Relaxed crystal structures

NH4Cl (P-43m), relaxed in r2SCAN+rVV10:
{"group": "P-43m", "cell": {"a": 3.799}, "sites": [["N", "1a", 0, 0, 0], ["H", "4e", 0.157, 0.157, 0.157], ["Cl", "1b", 0.5, 0.5, 0.5]]}

Sc2CH2 (P-3m1), relaxed in r2SCAN+rVV10:
{"group": "P-3m1", "cell": {"a": 3.358, "c": 5.482}, "sites": [["C", "1a", 0, 0, 0], ["Sc", "2d", "1/3", "2/3", 0.2253], ["H", "2d", "1/3", "2/3", 0.611]]}

ZrNH (F-43m), relaxed in r2SCAN+rVV10:
{"group": "F-43m", "cell": {"a": 4.997}, "sites": [["Zr", "4a", 0, 0, 0], ["N", "4c", 0.25, 0.25, 0.25], ["H", "4d", 0.75, 0.75, 0.75]]}
